Relaxed structures from a DFT study of perovskite BaZrO3; (001) film at -3% biaxial strain

They can include metastable forms, forms that only their symmetry keeps from distorting, and reference structures, such as a clean host or a free molecule. Many lattices were held, and may come from another functional. Learned potentials proposed many of the starting structures, and made any amorphous part.

A crystal, started in the perovskite structure (BaZrO3), relaxed in PBEsol while clamped as a (001) film:
{"group": "I4/mcm", "cell": {"a": 5.731, "c": 8.542}, "sites": [["Ba", "4b", 0, 0.5, 0.25], ["O", "4a", 0, 0, 0.25], ["O", "8h", 0.2081, 0.2919, 0], ["Zr", "4c", 0, 0, 0]]}

A crystal, started in the perovskite structure (BaZrO3), relaxed in r2SCAN+rVV10 while clamped as a (001) film:
{"group": "I4/mcm", "cell": {"a": 5.753, "c": 8.565}, "sites": [["Ba", "4b", 0, 0.5, 0.25], ["O", "4a", 0, 0, 0.25], ["O", "8h", 0.2131, 0.2869, 0], ["Zr", "4c", 0, 0, 0]]}

A crystal, started in the perovskite structure (BaZrO3), relaxed in LDA while clamped as a (001) film:
{"group": "I4/mcm", "cell": {"a": 5.687, "c": 8.482}, "sites": [["Ba", "4b", 0, 0.5, 0.25], ["O", "4a", 0, 0, 0.25], ["O", "8h", 0.2057, 0.2943, 0], ["Zr", "4c", 0, 0, 0]]}
